Relaxed surfaces of LiTa6O15 (Pmc21)

Miller indices refer to the conventional cell with roughly a = 3.9 Å, b = 9.1 Å, c = 17.0 Å. A slab's termination, or an adsorbate's site, needn't be the most stable one. Unless it was free, the lattice is the bulk crystal's, which may come from another functional.

A (010) slab with LiTa6O13 beyond the crystal's formula (8 Li, 118 O and 48 Ta atoms), relaxed in r2SCAN:
174
Lattice="3.8613 0 0 0 33.7012 0 0 0 36.1908" pbc="T T F"
O 0 6.391 6.822
Ta 1.931 6.398 7.343
O 0 23.283 7.308
Ta 1.931 23.302 7.85
O 1.931 25.211 8.175
O 1.931 4.807 8.334
O 1.931 21.388 8.252
O 1.931 7.821 8.464
O 0 9.013 9.845
O 1.931 23.314 9.75
Ta 1.931 4.139 10.141
Ta 1.931 8.971 10.125
Ta 1.931 25.494 10.085
Ta 1.931 21.24 10.163
O 0 25.332 10.282
O 1.931 2.363 10.467
O 1.931 10.846 10.506
O 1.931 27.334 10.458
O 1.931 19.435 10.603
O 1.931 5.17 11.635
O 1.931 8.111 11.725
O 0 1.307 11.936
O 1.931 21.906 11.963
O 1.931 24.916 12.042
O 0 18.288 12.099
O 0 28.199 12.057
Ta 1.931 1.226 12.163
Ta 1.931 11.674 12.217
Ta 1.931 18.346 12.234
Ta 1.931 28.303 12.158
O 0 11.479 12.31
Li 0 25.278 12.281
O 1.931 13.529 12.359
O 1.931 16.437 12.387
O 1.931 30.178 12.402
O 1.931 33.095 12.393
O 0 6.637 12.953
Ta 1.931 6.549 13.151
Ta 1.931 23.333 13.231
O 0 23.519 13.186
Li 0 9.83 13.396
Ta 1.931 15 13.649
O 1.931 10.429 13.678
Ta 1.931 31.586 13.709
O 1.931 2.155 13.764
O 0 15.085 13.834
O 1.931 27.351 13.76
O 0 31.777 13.822
O 1.931 19.189 13.882
O 1.931 5.281 14.608
O 1.931 7.794 14.659
O 1.931 22.128 14.849
Li 0 16.75 14.907
O 1.931 24.582 14.884
Li 0 33.365 14.937
O 1.931 16.419 15.127
O 1.931 33.114 15.139
O 0 3.427 15.218
O 1.931 13.649 15.201
O 0 9.693 15.311
O 1.931 30.385 15.26
Ta 1.931 3.276 15.387
O 0 20.217 15.464
O 0 26.488 15.453
Ta 1.931 26.501 15.506
Ta 1.931 9.689 15.574
Ta 1.931 20.238 15.575
O 0 6.547 16.297
Ta 1.931 6.474 16.383
O 1.931 1.891 16.62
O 0 23.35 16.575
Ta 1.931 23.367 16.551
O 1.931 11.209 16.674
O 1.931 27.999 16.738
O 1.931 18.748 16.805
O 0 16.766 16.899
O 0 33.688 16.865
O 1.931 4.536 17.026
Ta 1.931 13.097 16.953
Ta 1.931 16.901 17.008
Ta 1.931 33.693 16.998
O 1.931 8.463 17.069
Ta 1.931 29.83 17.051
O 1.931 25.336 17.221
O 1.931 21.394 17.251
O 1.931 31.757 17.612
O 1.931 14.921 17.671
O 1.931 6.471 18.433
O 1.931 23.368 18.661
O 1.931 0.057 19.011
O 1.931 12.961 19.043
Ta 1.931 4.535 19.075
O 1.931 16.883 19.067
O 1.931 29.812 19.057
O 0 8.336 19.222
Ta 1.931 8.377 19.162
Ta 1.931 25.376 19.195
Ta 1.931 21.544 19.303
O 1.931 2.727 19.426
O 1.931 10.278 19.416
O 0 25.27 19.373
O 1.931 19.633 19.537
O 1.931 27.219 19.529
Ta 1.931 14.884 19.734
O 0 31.784 19.704
Ta 1.931 31.8 19.705
O 0 14.953 19.801
Ta 1.931 11.696 20.643
Ta 1.931 18.105 20.597
Ta 1.931 1.22 20.688
O 0 1.293 20.75
O 1.931 5.152 20.835
O 0 11.808 20.806
Ta 1.931 28.657 20.777
O 0 18.056 20.851
O 0 28.697 20.903
O 1.931 7.872 20.989
O 1.931 22.022 21.09
O 1.931 24.81 21.116
Li 0 8.117 21.216
Li 0 25.127 21.303
O 1.931 30.586 21.425
O 1.931 33.044 21.368
O 1.931 13.66 21.483
O 1.931 16.167 21.464
O 0 6.506 22.28
O 1.931 10.586 22.287
Ta 1.931 6.294 22.44
O 0 23.501 22.436
O 1.931 27.589 22.438
O 1.931 2.052 22.476
O 1.931 18.844 22.469
Ta 1.931 23.44 22.573
Li 0 18.27 22.755
Ta 1.931 14.924 22.961
Ta 1.931 31.771 23.029
O 0 31.967 23.069
O 0 14.969 23.159
O 1.931 4.92 23.73
O 1.931 7.828 23.703
O 0 19.899 23.829
Ta 1.931 9.671 23.896
Ta 1.931 20.109 23.941
O 1.931 21.953 23.895
O 1.931 24.856 23.889
Ta 1.931 3.032 24.045
Li 0 33.697 23.981
O 0 9.751 24.096
Ta 1.931 26.745 24.087
O 0 3.029 24.174
O 1.931 33.358 24.216
O 0 26.72 24.259
O 1.931 30.358 24.309
O 1.931 16.486 24.361
O 1.931 13.552 24.495
O 1.931 10.744 25.619
O 1.931 19.224 25.627
O 1.931 2.077 25.742
O 1.931 27.885 25.704
O 0 0.089 25.974
Ta 1.931 12.518 25.981
Ta 1.931 17.345 25.967
Ta 1.931 29.688 26.112
Ta 1.931 0.242 26.163
O 0 17.368 26.233
O 1.931 31.777 26.513
O 1.931 16.219 27.642
O 1.931 13.189 27.786
O 1.931 29.859 28.02
O 1.931 33.683 28.076
Ta 1.931 31.775 28.412
Ta 1.931 14.793 28.762
O 0 31.759 28.954
O 0 14.786 29.279

A (010) slab with Ta2O4 beyond the crystal's formula (8 Li, 124 O and 50 Ta atoms), relaxed in r2SCAN:
182
Lattice="3.8613 0 0 0 33.7012 0 0 0 36.1908" pbc="T T F"
O 0 23.634 7.168
O 0 6.481 7.418
Ta 1.931 23.655 7.705
Ta 1.931 6.487 7.953
O 1.931 21.734 8.099
O 1.931 25.548 8.061
O 1.931 4.565 8.308
O 1.931 8.398 8.308
O 1.931 23.636 9.615
O 1.931 6.475 9.847
O 1.931 17.008 10.017
Ta 1.931 21.589 10.007
Ta 1.931 25.815 9.98
Ta 1.931 4.301 10.206
Ta 1.931 8.631 10.223
O 0 25.629 10.154
O 0 14.912 10.325
O 0 8.573 10.398
O 1.931 27.648 10.381
O 1.931 19.773 10.469
O 1.931 2.515 10.615
O 1.931 10.518 10.672
Ta 1.931 15.331 10.697
Ta 1.931 18.313 11.696
O 0 18.128 11.768
O 1.931 22.232 11.8
O 0 1.352 12.05
O 1.931 4.962 11.991
O 1.931 25.271 11.956
O 1.931 8.018 12.114
O 0 11.848 12.129
Ta 1.931 11.648 12.186
O 1.931 13.703 12.163
Li 0 25.698 12.197
O 0 28.004 12.172
Ta 1.931 28.359 12.215
Ta 1.931 1.346 12.267
O 1.931 16.253 12.345
Li 0 8.373 12.417
O 1.931 30.193 12.477
O 1.931 33.176 12.531
O 0 23.836 13.042
Ta 1.931 23.625 13.106
O 0 6.572 13.174
Ta 1.931 6.38 13.267
O 1.931 19.182 13.416
O 1.931 10.583 13.689
O 0 14.982 13.839
Ta 1.931 31.672 13.8
O 1.931 2.215 13.901
Ta 1.931 14.781 13.887
O 1.931 27.54 13.914
O 0 31.762 13.906
O 1.931 22.244 14.614
Li 0 16.786 14.76
O 1.931 24.696 14.834
O 1.931 5.243 14.866
O 1.931 7.712 14.851
O 1.931 16.338 15.042
O 0 20.319 15.004
Li 0 33.406 15.02
Ta 1.931 20.228 15.061
O 1.931 13.414 15.158
O 1.931 33.111 15.233
O 0 9.644 15.297
O 0 3.372 15.425
O 1.931 30.402 15.368
Ta 1.931 9.615 15.468
Ta 1.931 3.296 15.572
O 0 26.528 15.556
Ta 1.931 26.602 15.56
O 1.931 18.767 16.325
O 0 23.345 16.437
Ta 1.931 23.371 16.396
O 0 6.496 16.533
Ta 1.931 6.501 16.55
O 1.931 11.146 16.672
O 1.931 1.868 16.803
O 0 16.881 16.776
O 1.931 21.329 16.933
O 1.931 27.999 16.893
Ta 1.931 12.965 17.048
Ta 1.931 16.977 16.954
O 0 33.622 16.951
Ta 1.931 -0.002 17.124
Ta 1.931 29.847 17.146
O 1.931 4.519 17.242
O 1.931 8.502 17.168
O 1.931 25.306 17.197
O 1.931 14.928 17.482
O 1.931 31.729 17.741
O 1.931 23.265 18.522
O 1.931 6.509 18.617
O 1.931 16.947 18.918
Ta 1.931 21.328 18.865
O 1.931 12.963 18.985
O 1.931 0.042 19.108
Ta 1.931 25.306 19.128
Ta 1.931 8.475 19.205
O 1.931 29.752 19.179
Ta 1.931 4.609 19.264
O 0 8.425 19.316
O 1.931 19.514 19.315
O 0 25.178 19.347
O 1.931 10.366 19.487
O 1.931 2.775 19.575
O 0 14.961 19.578
Ta 1.931 14.97 19.593
O 1.931 27.103 19.698
O 0 31.753 19.81
Ta 1.931 31.754 19.816
Ta 1.931 11.768 20.731
Ta 1.931 18.11 20.654
O 0 1.236 20.84
Ta 1.931 1.244 20.773
O 0 11.891 20.849
O 0 18.134 20.761
O 1.931 21.789 20.779
Ta 1.931 28.584 20.933
O 1.931 5.221 21.013
O 0 28.62 21.041
O 1.931 7.949 21.073
O 1.931 24.672 21.055
Li 0 8.196 21.267
O 1.931 13.759 21.308
O 1.931 16.208 21.251
Li 0 25.128 21.357
O 1.931 33.033 21.443
O 1.931 30.545 21.541
Ta 1.931 23.079 22.119
O 0 23.249 22.221
O 0 6.64 22.416
O 1.931 10.717 22.374
O 1.931 19.033 22.399
O 1.931 2.131 22.518
Ta 1.931 6.48 22.582
O 1.931 27.525 22.63
Ta 1.931 14.908 22.907
O 0 15.114 22.962
Ta 1.931 31.832 23.088
O 0 32.02 23.154
O 1.931 24.562 23.705
O 1.931 5.036 23.833
O 1.931 7.997 23.838
Li 0 16.864 23.809
O 1.931 22.002 23.873
Li 0 0.083 24.02
Ta 1.931 9.864 24.029
Ta 1.931 20.033 23.961
O 0 20.115 24.039
Ta 1.931 3.149 24.08
O 1.931 16.535 24.066
O 0 3.09 24.193
O 0 9.895 24.214
O 1.931 13.511 24.198
O 0 26.421 24.254
Ta 1.931 26.63 24.302
O 1.931 33.433 24.27
O 1.931 30.449 24.397
Ta 1.931 23.671 25.366
O 1.931 11.057 25.64
O 1.931 18.997 25.564
O 1.931 28.014 25.631
O 0 23.224 25.716
O 1.931 2.175 25.776
O 0 17.028 25.803
O 0 0.177 26.023
Ta 1.931 12.856 26.004
Ta 1.931 17.131 25.991
O 1.931 25.321 26.054
Ta 1.931 0.345 26.195
Ta 1.931 29.798 26.178
O 1.931 14.988 26.369
O 1.931 31.857 26.571
O 1.931 13.089 27.907
O 1.931 16.912 27.905
O 1.931 0.071 28.116
O 1.931 29.952 28.088
Ta 1.931 15.004 28.27
Ta 1.931 31.879 28.475
O 0 15.001 28.806
O 0 31.858 29.013

A (100) slab with H added as an adsorbate (1 H, 4 Li, 60 O and 24 Ta atoms), relaxed in RPBE with the first 50 atoms held:
89
Lattice="9.1204 0 0 0 17.124 0 0 0 22.7209" pbc="T T F"
Li 2.094 1.075 5.093
O 0.669 1.881 5.939
O 7.345 5.099 5.949
O 3.426 0.131 5.957
O 1.878 7.036 5.976
O 2.987 10.659 5.966
Ta 0.448 1.939 7.709
Ta 7.398 5.243 7.674
Ta 1.706 7.173 7.69
Ta 2.885 10.518 7.687
Ta 3.525 17.038 7.73
O 1.126 9.253 7.846
O 7.886 3.133 7.936
O 9.096 6.248 7.926
O 6.101 6.749 7.892
O 3.561 8.495 7.912
O 1.095 11.857 7.858
O 2.88 15.177 7.893
O 7.929 0.586 7.959
O 7.374 9.166 7.951
O 4.997 10.56 8.049
O 9.051 14.784 7.979
O 5.599 17.004 7.992
O 4.167 1.938 8.096
O 5.524 3.96 8.139
O 7.3 11.89 8.113
O 6.053 14.272 8.091
O 1.678 0.475 8.155
O 1.834 3.251 8.178
O 3.033 5.673 8.217
O 3.538 12.568 8.151
Ta 5.503 8.501 8.315
Ta 8.691 10.524 8.328
Ta 6.227 1.915 8.358
Ta 1.634 13.777 8.35
Ta 7.35 15.767 8.359
Ta 5.496 12.48 8.48
Ta 3.581 3.927 8.554
Li 1.444 0.067 10.11
O 0.463 1.818 10.11
O 6.242 1.938 10.11
O 7.499 5.129 10.11
O 1.723 7.211 10.11
O 5.668 8.518 10.11
Li 7.676 8.629 10.11
O 8.658 10.38 10.11
O 2.878 10.5 10.11
O 1.621 13.691 10.11
O 7.397 15.773 10.11
O 3.452 17.08 10.11
Ta 5.524 12.484 11.609
Ta 3.626 3.926 11.702
Ta 0.432 1.974 11.889
Ta 7.48 5.218 11.869
Ta 1.769 7.199 11.86
Ta 2.882 10.48 11.858
Ta 3.611 17.088 11.895
O 7.279 11.832 11.981
O 6.066 14.244 12
O 1.83 3.307 12.117
O 5.58 3.982 12.081
O 3.06 5.717 12.12
O 7.428 9.05 12.073
O 4.931 10.517 12.127
O 3.558 12.541 12.059
O 4.142 1.948 12.159
O 0.051 6.216 12.242
O 3.511 8.45 12.227
O 1.207 11.743 12.218
O 0.061 14.773 12.161
O 1.745 0.579 12.268
O 7.987 0.679 12.345
O 6.228 6.622 12.322
O 1.188 9.181 12.27
Ta 1.687 13.817 12.313
O 2.968 15.274 12.263
O 5.567 16.997 12.335
O 8.026 3.282 12.362
Ta 6.242 1.954 12.524
Ta 5.573 8.47 12.478
Ta 8.653 10.513 12.473
Ta 7.341 15.751 12.458
O 6.149 2.066 14.25
O 1.627 13.691 14.214
O 7.394 15.525 14.179
O 5.67 8.689 14.254
O 8.444 10.517 14.255
H 0.889 13.964 14.782
Li 7.037 9.63 15.044

A (012) slab (4 Li, 60 O and 24 Ta atoms), relaxed in r2SCAN with the first 37 atoms held:
88
Lattice="3.8613 0 0 0 24.6326 0 0 0 28.6044" pbc="T T F"
Ta 1.931 23.117 11.687
O 1.931 0.645 12.034
Li 0 6.331 12.008
O 1.931 5.887 12.133
Ta 1.931 13.055 12.105
O 0 16.284 12.415
Ta 1.931 16.306 12.383
O 1.931 18.379 12.613
O 1.931 11.446 13.025
Ta 1.931 9.463 13.144
O 0 9.473 13.155
Ta 1.931 2.06 13.345
O 1.931 14.454 13.433
O 1.931 23.186 13.595
O 0 5.787 13.923
Li 0 20.668 13.903
O 1.931 3.791 14.132
Ta 1.931 5.692 14.075
O 1.931 7.765 14.209
O 1.931 20.571 14.354
O 1.931 16.671 14.462
O 0 18.792 14.569
Ta 1.931 18.646 14.673
O 1.931 1.245 15.009
O 1.931 9.949 15.246
O 0 22.145 15.253
Ta 1.931 22.346 15.299
O 0 15.05 15.536
O 1.931 13.029 15.62
Ta 1.931 14.938 15.567
O 1.931 6.029 16.032
O 0 8.097 16.287
Ta 1.931 8.127 16.263
Ta 1.931 11.383 16.569
O 1.931 18.711 16.574
O 1.931 23.758 16.646
O 0 11.442 16.765
O 1.931 16.826 7.677
Li 0 13.867 7.768
O 1.931 13.694 8.047
O 0 11.85 8.146
O 1.931 9.853 8.464
Ta 1.931 11.838 8.583
O 0 15.28 9.046
Ta 1.931 15.718 9.001
O 1.931 3.23 9.132
O 1.931 6.373 9.251
O 0 8.224 9.609
Ta 1.931 8.283 9.553
O 0 1.447 9.912
O 1.931 24.109 10.019
Ta 1.931 1.472 10.184
Ta 1.931 4.713 10.271
O 1.931 12.077 10.399
O 0 19.226 10.442
O 1.931 17.16 10.49
O 0 4.869 10.586
Ta 1.931 19.216 10.893
O 1.931 14.729 11.071
O 1.931 8.791 11.392
O 1.931 21.016 11.378
O 1.931 3.012 11.58
O 0 22.884 11.714
O 0 1.423 17.04
Ta 1.931 1.184 17.055
O 1.931 21.334 17.122
O 1.931 3.343 17.368
O 1.931 15.237 17.479
Li 0 13.585 17.597
Ta 1.931 5.124 17.725
O 1.931 9.67 17.754
O 0 5.187 18.224
O 1.931 7.248 18.21
O 1.931 12.538 18.328
Ta 1.931 19.669 18.311
Ta 1.931 22.868 18.487
O 1.931 0.244 18.72
O 0 22.916 18.772
O 0 16.05 19.237
Ta 1.931 16.059 19.192
O 1.931 17.996 19.291
Ta 1.931 8.852 19.449
O 1.931 21.114 19.524
O 0 8.527 19.87
Ta 1.931 12.55 20.167
O 1.931 10.547 20.286
O 1.931 14.493 20.337
O 0 12.517 20.582

A (110) slab (6 Li, 90 O and 36 Ta atoms), relaxed in r2SCAN with the first 68 atoms held:
132
Lattice="9.7783 0 0 0 16.8506 0 0 0 28.2167" pbc="T T F"
O 5.263 5.036 11.705
Ta 0.318 10.301 11.681
O 5.175 15.538 11.667
O 0.508 5.669 11.762
Li 5.456 8.426 11.788
O 0.48 14.905 11.75
O 0.9 8.313 11.931
O 0.9 12.334 11.931
Ta 1.007 3.898 11.977
Ta 0.987 16.722 11.968
O 6.295 10.195 12.148
O 1.448 1.924 12.166
O 7.162 1.77 12.521
O 2.231 10.35 12.503
O 2.779 3.909 12.738
Ta 2.692 8.297 12.701
Ta 2.672 12.323 12.692
O 2.78 16.738 12.739
Li 8.001 0.001 12.882
O 3.199 6.479 12.919
O 3.172 14.095 12.907
Ta 3.361 1.876 12.989
O 8.283 7.113 13.002
O 8.195 13.461 12.965
O 4.327 11.713 13.404
Ta 4.426 15.538 13.446
Ta 4.445 5.135 13.454
O 4.475 8.821 13.467
O 9.329 10.34 13.452
O 4.894 0.625 13.647
O 4.912 3.143 13.655
O 0.061 16.825 13.672
Ta 5.565 10.371 13.936
O 5.932 6.21 14.094
O 6 14.635 14.123
Ta 6.368 1.945 14.281
O 2.093 8.4 14.545
O 7.039 9.051 14.569
O 7.021 11.568 14.562
O 7.457 0.396 14.749
O 2.604 1.914 14.765
O 7.606 3.288 14.813
Ta 7.506 7.112 14.77
Ta 7.488 13.56 14.762
Ta 8.572 10.301 15.228
O 3.65 15.538 15.214
O 3.738 5.036 15.252
O 8.761 5.669 15.31
Li 3.931 8.426 15.335
O 8.733 14.905 15.298
Ta 9.261 3.898 15.524
O 9.153 8.313 15.478
O 9.154 12.334 15.478
Ta 9.241 16.722 15.516
O 9.702 1.924 15.714
O 4.77 10.195 15.696
O 5.638 1.77 16.069
O 0.706 10.35 16.05
Ta 1.167 8.297 16.249
Ta 1.147 12.323 16.24
O 1.254 3.909 16.286
O 1.255 16.738 16.286
Li 6.477 0.001 16.429
Ta 1.836 1.876 16.536
O 1.675 6.479 16.467
O 6.758 7.113 16.55
O 6.67 13.461 16.512
O 1.647 14.095 16.455
O 6.727 7.772 7.228
Li 8.523 8.32 8.039
O 3.796 8.465 8.036
O 3.545 11.287 8.325
Ta 5.47 7.637 8.436
O 7.828 9.999 8.591
O 5.283 5.759 8.822
O 4.975 14.378 8.967
Ta 2.976 9.661 9.334
O 9.484 7.313 9.398
Ta 4.454 12.541 9.373
O 0.028 13.56 9.432
O 6.797 3.119 9.749
O 6.806 0.373 9.829
O 6.034 11.788 9.805
O 1.278 10.119 9.871
O 6.083 8.522 9.963
Ta 6.091 15.518 10.09
Ta 6.229 4.849 10.174
Ta 7.252 10.241 10.249
O 7.505 14.5 10.502
O 7.636 5.89 10.567
Ta 7.853 1.86 10.8
O 3.472 8.624 10.874
O 8.64 11.492 10.882
O 3.429 12.504 10.868
O 9.219 0.489 10.957
O 9.19 3.155 11.001
O 8.575 9.072 11.118
Ta 9.173 13.447 11.057
Ta 9.17 7.115 11.159
O 4.106 1.881 11.351
O 7.827 10.306 16.865
O 3.358 0.647 17.099
Ta 2.762 15.541 17.057
Ta 2.76 5.021 17.16
O 2.743 11.58 17.215
O 8.461 0.198 17.343
O 3.293 3.067 17.335
O 8.504 4.079 17.349
O 2.714 8.914 17.26
Ta 4.079 10.285 17.416
O 4.297 14.315 17.65
O 4.427 6.075 17.715
Ta 4.681 1.816 17.968
Ta 5.704 13.275 18.043
Ta 5.842 7.093 18.127
O 5.85 0.097 18.254
O 0.876 1.693 18.346
O 5.898 3.362 18.411
O 5.127 8.799 18.388
O 5.136 11.545 18.468
Ta 7.479 4.115 18.844
O 2.126 5.134 18.785
O 2.449 15.738 18.819
Ta 8.957 1.235 18.883
O 6.958 5.953 19.25
O 6.65 14.185 19.395
O 4.104 1.574 19.626
Ta 6.463 16.063 19.781
O 8.388 2.861 19.891
O 8.137 0.04 20.181
Li 3.41 16.745 20.178
O 5.206 16.197 20.989

A (013) slab (6 Li, 90 O and 36 Ta atoms), relaxed in r2SCAN with the first 46 atoms held:
132
Lattice="3.8613 0 0 0 31.7851 0 0 0 28.6674" pbc="T T F"
O 1.931 24.058 11.692
O 0 11.212 12.213
O 1.931 3.809 12.319
Ta 1.931 11.108 12.264
O 0 1.812 12.42
O 1.931 15.005 12.523
Ta 1.931 1.749 12.588
O 1.931 17.662 12.576
Ta 1.931 29.829 12.574
O 1.931 9.246 12.686
O 1.931 6.151 12.914
O 1.931 31.679 13.012
O 1.931 21.531 13.463
O 1.931 26.437 13.498
Ta 1.931 19.453 13.639
O 0 19.437 13.674
Ta 1.931 7.814 13.934
O 1.931 11.911 14.034
Ta 1.931 16.209 13.995
O 0 7.91 14.116
O 0 4.535 14.294
Ta 1.931 4.561 14.264
Li 0 24.026 14.286
O 1.931 2.458 14.443
O 1.931 29.351 14.364
O 1.931 24.018 14.747
O 1.931 17.838 15.027
Li 0 9.593 15.199
O 1.931 14.808 15.208
O 0 22.314 15.302
O 0 25.736 15.325
Ta 1.931 25.942 15.332
O 1.931 6.3 15.409
O 1.931 9.182 15.408
Ta 1.931 22.191 15.433
O 1.931 20.213 15.608
O 0 12.898 15.716
Ta 1.931 12.885 15.708
O 0 1.834 16.286
O 1.931 4.02 16.324
O 0 29.731 16.304
Ta 1.931 29.744 16.312
Ta 1.931 1.833 16.401
O 1.931 27.588 16.38
O 1.931 31.675 16.455
O 0 18.829 16.975
O 0 3.853 7.068
O 1.93 23.342 7.321
O 0 25.386 7.404
Ta 1.93 3.547 7.602
O 1.93 10.31 7.847
O 1.93 1.789 7.855
Ta 1.931 25.423 7.856
O 1.93 27.387 7.876
Ta 1.93 21.62 8.052
O 1.93 30.316 8.106
O 1.931 19.695 8.725
O 3.861 8.487 8.758
O 1.931 13.847 8.771
O 0 11.891 8.883
Ta 1.934 11.969 9.038
Ta 1.93 8.878 9.058
Ta 1.93 0.102 9.231
O 0 0.404 9.151
Ta 1.93 28.752 9.203
O 1.93 4.233 9.255
O 0 28.67 9.421
Li 0 16.54 9.559
O 1.931 25.444 9.634
O 1.928 22.201 9.694
O 1.931 16.587 9.871
O 1.93 7.132 10.211
O 0 18.345 10.222
O 1.931 10.225 10.336
Ta 1.931 18.591 10.311
Li 0 1.968 10.459
O 0 14.878 10.525
O 1.931 1.554 10.62
Ta 1.931 14.712 10.581
O 1.93 30.573 10.628
O 0 5.196 10.874
O 1.931 12.656 10.942
Ta 1.93 5.439 10.985
O 1.931 28.163 11.327
O 0 26.126 11.493
O 1.931 19.997 11.589
O 0.001 22.069 11.581
Ta 1.932 26.051 11.635
Ta 1.935 22.209 11.665
Ta 1.883 18.671 16.942
O 3.859 9.521 17.159
O 1.93 11.503 17.19
Ta 1.94 5.753 17.283
Ta 1.929 9.518 17.314
O 1.929 22.551 17.29
O 1.932 25.192 17.323
O 1.92 7.564 17.677
O 1.936 14.015 17.675
O 1.936 16.944 17.743
O 1.931 29.637 18.314
O 1.93 2.115 18.351
O 0.001 27.108 18.425
O 1.945 19.893 18.46
Ta 1.929 26.778 18.506
Ta 1.938 15.372 18.864
Ta 1.935 23.601 18.866
O 2.024 5.216 19.136
O 0.004 12.094 19.234
O 1.927 9.663 19.296
O 0.006 15.767 19.325
Ta 1.935 12.255 19.569
O 1.93 25.291 19.749
O 1.941 22.255 20.091
Ta 1.931 29.685 20.125
Ta 1.93 1.865 20.19
O 1.935 13.959 20.288
Ta 1.943 20.102 20.27
O 1.932 27.873 20.283
O 0 1.68 20.418
Li 0.009 17.694 20.528
O 0.001 29.896 20.589
O 1.942 18.296 20.686
O 0.012 20.268 20.709
O 1.931 31.746 20.773
Ta 2.009 5.437 20.964
O 1.941 7.37 21.147
Ta 1.927 9.337 21.1
Li 0 31.704 21.114
O 1.932 3.45 21.21
O 1.938 11.322 21.203
O 0.028 5.408 21.395
O 0.005 9.33 21.573

A (010) slab (4 Li, 60 O and 24 Ta atoms), relaxed in r2SCAN:
88
Lattice="3.8613 0 0 0 16.8506 0 0 0 32.0156" pbc="T T F"
O 1.931 6.241 7.341
O 0 8.276 7.446
Ta 1.931 8.27 7.915
O 1.931 13.05 7.932
O 1.931 16.758 8.015
O 1.931 2.755 8.175
O 1.931 10.173 8.221
Ta 1.931 4.617 8.277
O 0 14.864 8.521
Ta 1.931 14.975 8.749
Ta 1.931 11.805 9.258
Ta 1.931 1.181 9.468
O 0 1.331 9.601
O 1.931 7.878 9.672
O 0 11.629 9.693
O 1.931 4.943 10.02
O 1.931 13.608 10.36
O 1.931 16.164 10.376
O 0 6.61 11.021
Ta 1.931 6.59 11.215
O 1.931 2.134 11.386
Li 0 10.801 11.42
O 1.931 10.663 11.577
Ta 1.931 14.782 11.959
O 0 14.969 11.96
O 1.931 5.296 12.661
O 1.931 7.832 12.69
Li 0 16.79 12.823
Ta 1.931 3.194 12.921
O 0 3.408 12.969
O 1.931 16.334 13.144
O 0 9.801 13.194
Ta 1.931 9.776 13.251
O 1.931 13.457 13.309
O 1.931 1.902 14.339
O 0 6.549 14.318
Ta 1.931 6.502 14.402
O 1.931 11.135 14.664
O 0 0.022 14.883
Ta 1.931 0.134 15.028
O 1.931 4.506 14.963
O 1.931 8.503 15.023
Ta 1.931 12.928 15.154
O 1.931 14.898 15.562
O 1.931 6.473 16.453
Ta 1.931 4.502 16.861
O 1.931 0.078 16.993
Ta 1.931 8.56 16.988
O 0 8.447 17.132
O 1.931 12.931 17.053
O 1.931 2.71 17.352
Ta 1.931 14.927 17.614
O 1.931 10.327 17.677
O 0 14.975 17.697
O 1.931 5.032 18.706
O 0 1.376 18.822
Ta 1.931 1.35 18.765
O 1.931 7.909 18.872
O 0 11.833 19.047
Ta 1.931 11.619 19.095
Li 0 8.365 19.192
O 1.931 16.257 19.326
O 1.931 13.721 19.355
Ta 1.931 6.357 20.056
O 0 6.543 20.056
O 1.931 2.237 20.438
Li 0 2.375 20.595
O 1.931 10.559 20.63
Ta 1.931 15.016 20.801
O 0 15.035 20.994
O 1.931 7.739 21.64
O 1.931 5.182 21.656
O 1.931 13.369 21.996
O 0 3.203 22.323
O 1.931 16.303 22.344
O 0 9.756 22.414
Ta 1.931 9.606 22.548
Ta 1.931 3.379 22.758
Ta 1.931 6.55 23.267
O 0 6.439 23.495
Ta 1.931 13.042 23.739
O 1.931 1.748 23.795
O 1.931 11.181 23.84
O 1.931 8.333 24
O 1.931 4.625 24.084
Ta 1.931 16.695 24.101
O 0 16.701 24.57
O 1.931 14.667 24.675
